Relaxed structures from a DFT study of the gas-phase ligand exchange CoCp2 + AlH3 → CoHCp + AlH2Cp

They can include metastable forms and fragments. Learned potentials proposed many of the starting structures.

A free molecule (5 C, 1 Co and 6 H atoms, quartet), relaxed in ωB97X-D3(BJ):
12
pbc="F F F"
Co 0.539 1.302 0.383
C -1.046 0.007 -0.67
H -1.9 0.418 -1.208
C -1.008 -0.313 0.713
H -1.834 -0.208 1.417
C 0.302 -0.781 1.025
H 0.643 -1.129 2
C 1.075 -0.745 -0.175
H 2.113 -1.061 -0.28
C 0.238 -0.254 -1.219
H 0.533 -0.097 -2.256
H 0.345 2.86 0.269

A free molecule (1 Al, 5 C and 7 H atoms, singlet), relaxed in ωB97X-D3(BJ):
13
pbc="F F F"
Al 1.054 -0.394 0.718
C -1.153 -0.533 0.388
H -1.79 -1.154 1.018
C -0.902 0.866 0.56
H -1.249 1.476 1.393
C -0.043 1.286 -0.469
H 0.391 2.28 -0.575
C 0.249 0.155 -1.296
H 0.882 0.153 -2.184
C -0.487 -0.951 -0.795
H -0.453 -1.969 -1.182
H 1.748 0.615 1.73
H 1.753 -1.828 0.694

The reactants' complex (1 Al, 10 C, 1 Co and 13 H atoms, doublet), relaxed in ωB97X-D3(BJ):
25
pbc="F F F"
Co -0.37 -0.007 0.099
C 0.349 1.106 -1.607
H 1.211 1.765 -1.7
C -0.971 1.512 -1.204
H -1.246 2.514 -0.876
C -1.853 0.417 -1.383
H -2.919 0.408 -1.158
C -1.066 -0.708 -1.741
H -1.429 -1.722 -1.902
C 0.289 -0.27 -1.942
H 1.095 -0.881 -2.348
C -0.148 -1.536 1.491
H 0.122 -2.56 1.232
C 0.763 -0.505 1.846
H 1.841 -0.6 1.931
C 0.003 0.681 2.027
H 0.409 1.666 2.255
C -1.395 0.34 1.947
H -2.226 1.039 2.041
C -1.488 -1.022 1.62
H -2.404 -1.576 1.414
Al 2.668 -0.007 -0.508
H 3.124 0.351 -1.995
H 2.883 1.142 0.573
H 2.76 -1.545 -0.11

An intermediate (1 Al, 10 C, 1 Co and 13 H atoms, doublet), relaxed in ωB97X-D3(BJ):
25
pbc="F F F"
Co -0.001 -0.59 -0.143
C -1.706 -1.575 0.691
H -2.439 -1.081 1.328
C -1.717 -1.62 -0.742
H -2.495 -1.205 -1.384
C -0.577 -2.359 -1.184
H -0.309 -2.565 -2.221
C 0.197 -2.667 -0.046
H 1.154 -3.188 -0.035
C -0.513 -2.183 1.12
H -0.171 -2.264 2.152
C -0.183 1.121 -1.422
H -0.758 0.637 -2.213
C 1.138 1.661 -1.571
H 1.809 1.46 -2.406
C 1.413 2.47 -0.477
H 2.347 3.004 -0.291
C 0.304 2.416 0.433
H 0.085 3.153 1.211
C -0.7 1.571 -0.18
H -1.731 1.482 0.164
Al 1.018 0.876 1.702
H -0.053 0.593 2.852
H 1.374 -0.315 0.503
H 2.517 1.167 2.158
